Relaxed surfaces of CaSnTlPb2V3O12 (P-1)

Miller indices refer to the conventional cell with roughly a = 10.1 Å, b = 10.5 Å, c = 7.3 Å, alpha = 89.9°, beta = 90.7°, gamma = 119.7°. A slab's termination, or an adsorbate's site, needn't be the most stable one. Unless it was free, the lattice is the bulk crystal's, which may come from another functional.

A (001) slab (2 Ca, 24 O, 4 Pb, 2 Sn, 2 Tl and 6 V atoms), relaxed in r2SCAN with the first 12 atoms held:
40
Lattice="9.987 0 0 4.9499 9.0349 0 0 0 21.7682" pbc="T T F"
O 8.079 5.205 9.556
O 10.288 7.884 9.604
O 7.561 8.251 10.039
O 9.131 2.692 10.327
O 12.743 6.357 10.484
Ca 10.113 5.885 10.799
Ca 4.805 2.743 10.969
O 2.176 2.271 11.285
O 5.788 5.936 11.441
O 7.358 0.377 11.729
O 4.631 0.744 12.164
O 6.84 3.423 12.212
O 8.451 8.025 7.56
Sn 4.966 2.828 7.676
O 8.805 3.216 7.739
O 12.857 6.251 7.788
O 4.134 1.402 8.929
V 8.886 8.655 8.989
O 4.077 4.127 9.119
V 12.761 5.309 9.1
Tl 12.539 8.67 9.14
Pb 11.106 2.243 9.215
O 6.466 2.863 9.158
V 8.103 3.495 9.163
O 11.233 4.472 9.231
Pb 6.399 6.585 9.159
O 3.686 4.156 12.537
Pb 8.52 2.043 12.609
O 10.842 4.501 12.649
V 6.816 5.133 12.605
O 8.453 5.765 12.61
Pb 3.812 6.385 12.554
Tl 7.329 8.993 12.628
V 2.157 3.319 12.668
O 10.785 7.226 12.839
V 10.983 9.007 12.78
O 2.061 2.377 13.981
O 6.113 5.412 14.029
Sn 9.953 5.8 14.092
O 6.467 0.603 14.208

A (001) slab (2 Ca, 24 O, 4 Pb, 2 Sn, 2 Tl and 6 V atoms), relaxed in r2SCAN with the first 20 atoms held:
40
Lattice="9.987 0 0 4.9499 9.0349 0 0 0 21.7682" pbc="T T F"
O 8.451 8.025 6.31
Sn 4.966 2.828 6.426
O 8.805 3.216 6.489
O 12.857 6.251 6.538
O 4.134 1.402 7.679
V 8.886 8.655 7.739
V 12.761 5.309 7.85
O 6.466 2.863 7.908
V 8.103 3.495 7.913
O 4.077 4.127 7.869
Pb 6.399 6.585 7.909
Tl 12.539 8.67 7.89
Pb 11.106 2.243 7.965
O 11.233 4.472 7.981
O 8.079 5.205 8.306
O 10.288 7.884 8.354
O 7.561 8.251 8.789
O 9.131 2.692 9.077
O 12.743 6.357 9.234
Ca 10.113 5.885 9.549
Ca 4.811 2.699 9.704
O 2.074 2.23 10.043
O 5.766 6.059 10.093
O 7.382 0.402 10.298
O 4.667 0.786 10.945
O 6.775 3.484 10.867
O 3.657 4.148 11.208
V 6.782 5.194 11.249
Pb 8.466 2.074 11.328
O 8.432 5.795 11.323
Pb 3.79 6.385 11.28
V 2.13 3.32 11.399
O 10.823 4.521 11.414
Tl 7.335 8.988 11.364
V 11.055 9.032 11.427
O 10.811 7.262 11.556
O 2.082 2.408 12.731
O 6.057 5.461 12.664
O 6.667 0.663 12.807
Sn 9.931 5.849 12.812

A (001) slab with OH added as an adsorbate (2 Ca, 1 H, 25 O, 4 Pb, 2 Sn, 2 Tl and 6 V atoms, net moment 1 μB), relaxed in r2SCAN with the first 20 atoms held:
42
Lattice="9.987 0 0 4.9499 9.0349 0 0 0 21.7682" pbc="T T F"
O 8.451 8.025 6.31
Sn 4.966 2.828 6.426
O 8.805 3.216 6.489
O 12.857 6.251 6.538
O 4.134 1.402 7.679
V 8.886 8.655 7.739
V 12.761 5.309 7.85
O 6.466 2.863 7.908
V 8.103 3.495 7.913
O 4.077 4.127 7.869
Pb 6.399 6.585 7.909
Tl 12.539 8.67 7.89
Pb 11.106 2.243 7.965
O 11.233 4.472 7.981
O 8.079 5.205 8.306
O 10.288 7.884 8.354
O 7.561 8.251 8.789
O 9.131 2.692 9.077
O 12.743 6.357 9.234
Ca 10.113 5.885 9.549
Ca 4.829 2.697 9.708
O 2.114 2.236 10.043
O 5.744 6.031 10.096
O 7.387 0.285 10.345
O 4.707 0.762 10.947
O 6.8 3.504 10.877
O 3.656 4.155 11.227
V 6.786 5.208 11.243
O 8.408 5.944 11.239
Pb 3.765 6.407 11.278
Tl 7.361 8.958 11.347
V 2.142 3.312 11.4
O 10.808 4.512 11.406
Pb 8.456 2.076 11.504
V 11.083 9.019 11.48
O 10.84 7.236 11.686
O 2.104 2.402 12.729
O 6.086 5.484 12.673
Sn 9.803 5.71 12.73
O 6.728 0.771 12.808
O 8.782 4.019 13.353
H 8.038 4.223 13.936

A (001) slab (2 Ca, 24 O, 4 Pb, 2 Sn, 2 Tl and 6 V atoms), relaxed in HSE06+D4 with the first 20 atoms held:
40
Lattice="9.987 0 0 4.9499 9.0349 0 0 0 21.7682" pbc="T T F"
O 8.451 8.025 6.31
Sn 4.966 2.828 6.426
O 8.805 3.216 6.489
O 12.857 6.251 6.538
O 4.134 1.402 7.679
V 8.886 8.655 7.739
V 12.761 5.309 7.85
O 6.466 2.863 7.908
V 8.103 3.495 7.913
O 4.077 4.127 7.869
Pb 6.399 6.585 7.909
Tl 12.539 8.67 7.89
Pb 11.106 2.243 7.965
O 11.233 4.472 7.981
O 8.079 5.205 8.306
O 10.288 7.884 8.354
O 7.561 8.251 8.789
O 9.131 2.692 9.077
O 12.743 6.357 9.234
Ca 10.113 5.885 9.549
Ca 4.871 2.705 9.719
O 1.929 2.228 10.083
O 5.785 6.057 10.122
O 7.476 0.383 10.431
O 4.752 0.799 10.941
O 6.824 3.495 10.87
O 3.627 4.132 11.134
Pb 8.543 2.101 11.325
V 6.799 5.187 11.259
O 8.424 5.821 11.327
Pb 3.774 6.36 11.262
V 2.1 3.336 11.386
O 10.822 4.551 11.403
Tl 7.284 8.863 11.516
V 11.088 9.03 11.485
O 10.814 7.266 11.565
O 2.067 2.489 12.742
O 6.09 5.431 12.667
Sn 9.941 5.863 12.811
O 6.6 0.603 12.9

A (001) slab with OH added as an adsorbate (2 Ca, 1 H, 25 O, 4 Pb, 2 Sn, 2 Tl and 6 V atoms, net moment 1 μB), relaxed in HSE06+D4 with the first 20 atoms held:
42
Lattice="9.987 0 0 4.9499 9.0349 0 0 0 21.7682" pbc="T T F"
O 8.451 8.025 6.31
Sn 4.966 2.828 6.426
O 8.805 3.216 6.489
O 12.857 6.251 6.538
O 4.134 1.402 7.679
V 8.886 8.655 7.739
V 12.761 5.309 7.85
O 6.466 2.863 7.908
V 8.103 3.495 7.913
O 4.077 4.127 7.869
Pb 6.399 6.585 7.909
Tl 12.539 8.67 7.89
Pb 11.106 2.243 7.965
O 11.233 4.472 7.981
O 8.079 5.205 8.306
O 10.288 7.884 8.354
O 7.561 8.251 8.789
O 9.131 2.692 9.077
O 12.743 6.357 9.234
Ca 10.113 5.885 9.549
Ca 4.852 2.709 9.708
O 2.063 2.276 10.055
O 5.765 6.03 10.125
O 7.455 0.252 10.437
O 4.788 0.785 10.947
O 6.816 3.505 10.88
O 3.657 4.159 11.195
V 6.795 5.19 11.253
O 8.409 5.932 11.252
Pb 3.759 6.399 11.26
V 2.141 3.348 11.386
O 10.835 4.564 11.393
V 6.165 0.002 11.528
Pb 8.467 2.078 11.519
Tl 7.297 8.864 11.486
O 10.832 7.269 11.739
O 2.091 2.474 12.723
O 6.118 5.458 12.674
Sn 9.818 5.722 12.727
O 6.726 0.794 12.849
O 8.849 4.029 13.387
H 8.14 4.219 14.01
